Relaxed structures: Ag2RuBr6

One point defect at a time was put into a sheet of Ag2RuBr6: Ru vacancy; Ag vacancy. The perfect cell has 36 atoms. Its lattice was held, and the atoms relaxed.

A sheet of Ag2RuBr6, spin-polarized, relaxed in PBEsol:
36
Lattice="13.581 0 0 -6.7905 11.7615 0 0 0 15.9272" pbc="T T F"
Br 4.767 0.001 6.547
Br 11.557 0.001 6.547
Br 1.013 1.752 6.547
Br 7.803 1.752 6.547
Br 4.406 4.128 6.547
Br 11.196 4.128 6.547
Br 1.372 5.882 6.547
Br 8.162 5.882 6.547
Br -2.382 7.633 6.547
Br 4.408 7.633 6.547
Br 1.011 10.008 6.547
Br 7.801 10.008 6.547
Ru 0 0 7.964
Ru 6.79 0 7.964
Ag 3.395 1.96 7.965
Ag 10.186 1.96 7.965
Ag 0 3.92 7.962
Ag 6.79 3.92 7.962
Ru -3.395 5.881 7.964
Ru 3.395 5.881 7.964
Ag 0 7.841 7.965
Ag 6.79 7.841 7.965
Ag -3.395 9.801 7.962
Ag 3.395 9.801 7.962
Br -1.011 1.753 9.38
Br 5.78 1.753 9.38
Br 2.382 4.129 9.38
Br 9.173 4.129 9.38
Br -1.372 5.88 9.38
Br 5.419 5.88 9.38
Br -4.406 7.634 9.38
Br 2.385 7.634 9.38
Br -1.013 10.01 9.38
Br 5.778 10.01 9.38
Br -4.767 11.76 9.38
Br 2.023 11.76 9.38

A sheet of Ag2RuBr6, spin-polarized, relaxed in r2SCAN:
36
Lattice="13.8138 0 0 -6.9069 11.9631 0 0 0 15.9272" pbc="T T F"
Br 1.017 1.766 6.52
Br 7.924 1.766 6.52
Br -2.433 4.218 6.52
Br 4.474 4.218 6.52
Br 1.415 5.98 6.52
Br 8.322 5.98 6.52
Br -2.436 7.748 6.52
Br 4.471 7.748 6.52
Br -5.886 10.199 6.52
Br 1.021 10.199 6.52
Br -2.038 11.961 6.52
Br 4.869 11.961 6.52
Ru 0 0 7.964
Ru 6.907 0 7.964
Ag 3.453 1.994 7.959
Ag 10.36 1.994 7.959
Ag 0 3.988 7.968
Ag 6.907 3.988 7.968
Ru -3.453 5.982 7.964
Ru 3.453 5.982 7.964
Ag 0 7.975 7.959
Ag 6.907 7.975 7.959
Ag -3.453 9.969 7.968
Ag 3.453 9.969 7.968
Br 2.038 0.002 9.407
Br 8.945 0.002 9.407
Br 5.886 1.764 9.407
Br 12.793 1.764 9.407
Br 2.436 4.216 9.407
Br 9.343 4.216 9.407
Br -1.415 5.984 9.407
Br 5.491 5.984 9.407
Br 2.433 7.746 9.407
Br 9.34 7.746 9.407
Br -1.017 10.197 9.407
Br 5.89 10.197 9.407

A neutral Ru vacancy in a sheet of Ag2RuBr6, 36-atom cell, spin-polarized, relaxed in PBEsol:
35
Lattice="13.581 0 0 -6.7905 11.7615 0 0 0 15.9272" pbc="T T F"
Br 4.938 0 6.294
Br -2.469 4.277 6.294
Br 4.321 7.485 6.294
Br 11.203 0 6.558
Br 1.189 2.059 6.558
Br -5.602 9.702 6.558
Br 7.956 1.729 6.674
Br 4.31 4.006 6.674
Br 1.315 5.736 6.675
Br 8.105 6.026 6.674
Br -2.48 7.755 6.675
Br 1.166 10.032 6.675
Ru 6.79 0 7.964
Ag 3.324 1.919 7.963
Ag 10.257 1.919 7.963
Ag 0 3.838 7.964
Ag 6.79 3.92 7.963
Ru -3.395 5.881 7.964
Ru 3.395 5.881 7.964
Ag 0 7.841 7.964
Ag 6.79 7.923 7.963
Ag -3.467 9.842 7.964
Ag 3.467 9.842 7.964
Br 5.625 1.729 9.253
Br 9.271 4.006 9.253
Br -1.315 5.736 9.253
Br 5.476 6.026 9.253
Br 2.481 7.755 9.253
Br -1.166 10.032 9.253
Br 2.378 0 9.369
Br -1.189 2.059 9.369
Br 5.602 9.702 9.369
Br 8.643 0 9.633
Br 2.469 4.277 9.633
Br -4.321 7.485 9.633

A neutral Ru vacancy in a sheet of Ag2RuBr6, 36-atom cell, spin-polarized, relaxed in r2SCAN (doubtful):
35
Lattice="13.8138 0 0 -6.9069 11.9631 0 0 0 15.9272" pbc="T T F"
Br 5.053 0 6.308
Br -2.526 4.376 6.308
Br 4.38 7.587 6.308
Br 11.403 0 6.504
Br 1.205 2.088 6.504
Br -5.701 9.875 6.504
Br 8.079 1.772 6.638
Br 4.402 4.081 6.638
Br 1.333 5.853 6.639
Br 8.24 6.11 6.638
Br -2.505 7.883 6.639
Br 1.172 10.191 6.639
Ru 6.907 0 7.964
Ag 3.349 1.933 7.963
Ag 10.465 1.933 7.963
Ag 0 3.867 7.964
Ag 6.907 3.988 7.964
Ru -3.453 5.982 7.964
Ru 3.453 5.982 7.964
Ag 0 7.975 7.963
Ag 6.907 8.096 7.963
Ag -3.558 10.03 7.964
Ag 3.558 10.03 7.964
Br 5.735 1.772 9.289
Br 9.411 4.08 9.289
Br -1.333 5.853 9.289
Br 5.574 6.11 9.289
Br 2.505 7.883 9.289
Br -1.172 10.191 9.289
Br 2.411 0 9.424
Br -1.205 2.088 9.424
Br 5.701 9.875 9.424
Br 8.761 0 9.619
Br 2.527 4.376 9.619
Br -4.381 7.587 9.619

A neutral Ag vacancy in a sheet of Ag2RuBr6, 36-atom cell, spin-polarized, relaxed in PBEsol:
35
Lattice="13.581 0 0 -6.7905 11.7615 0 0 0 15.9272" pbc="T T F"
Br 7.842 1.725 6.521
Br 1.376 5.929 6.521
Br 4.4 7.642 6.538
Br 1.023 10.011 6.538
Br 7.758 9.988 6.521
Br 4.763 11.751 6.538
Br 0.968 1.768 6.579
Br -2.359 4.131 6.562
Br 4.442 4.159 6.579
Br 8.152 5.858 6.562
Br -2.398 7.654 6.562
Br -2.015 11.716 6.579
Ru 0.013 0.007 7.963
Ru 6.778 0.008 7.963
Ag 10.185 1.951 7.963
Ag 0.036 3.899 7.965
Ag 6.754 3.9 7.965
Ru -3.395 5.881 7.964
Ru 3.395 5.866 7.963
Ag 0.009 7.846 7.963
Ag 6.782 7.846 7.963
Ag -3.394 9.843 7.965
Ag 3.395 9.801 7.96
Br 5.825 1.767 9.349
Br 2.348 4.161 9.349
Br -4.777 11.714 9.349
Br 12.528 1.722 9.404
Br 9.145 4.133 9.367
Br -1.361 5.854 9.367
Br 5.413 5.932 9.404
Br 2.389 7.644 9.385
Br -4.389 7.656 9.367
Br -0.965 9.988 9.404
Br 5.767 10.008 9.385
Br 2.03 11.751 9.385

A neutral Ag vacancy in a sheet of Ag2RuBr6, 36-atom cell, spin-polarized, relaxed in r2SCAN:
35
Lattice="13.8138 0 0 -6.9069 11.9631 0 0 0 15.9272" pbc="T T F"
Br 7.855 1.816 6.505
Br 11.289 4.158 6.517
Br 1.407 5.895 6.505
Br 8.317 6.089 6.517
Br -2.339 7.698 6.517
Br 4.422 7.695 6.477
Br -5.809 10.234 6.505
Br 1 10.267 6.477
Br 4.938 11.945 6.477
Br 1.015 1.815 6.606
Br 4.518 4.196 6.606
Br -2.079 11.935 6.606
Ag 10.321 1.962 7.913
Ru -3.453 5.982 7.943
Ag 0.047 7.957 7.913
Ag 6.899 8.025 7.913
Ag 3.453 9.969 7.881
Ru 0.045 0.017 7.981
Ru 6.87 0.03 7.981
Ag 0.015 3.914 8.004
Ag 6.836 4.012 8.004
Ru 3.446 5.934 7.981
Ag -3.397 10.019 8.004
Br 8.988 0.026 9.363
Br 12.715 1.726 9.434
Br 9.231 4.274 9.376
Br -1.41 5.857 9.376
Br 5.498 6.07 9.434
Br -4.368 7.813 9.376
Br 2.39 7.771 9.363
Br -0.945 10.148 9.434
Br 5.889 10.147 9.363
Br 5.938 1.725 9.455
Br 2.444 4.28 9.455
Br -4.928 11.94 9.455
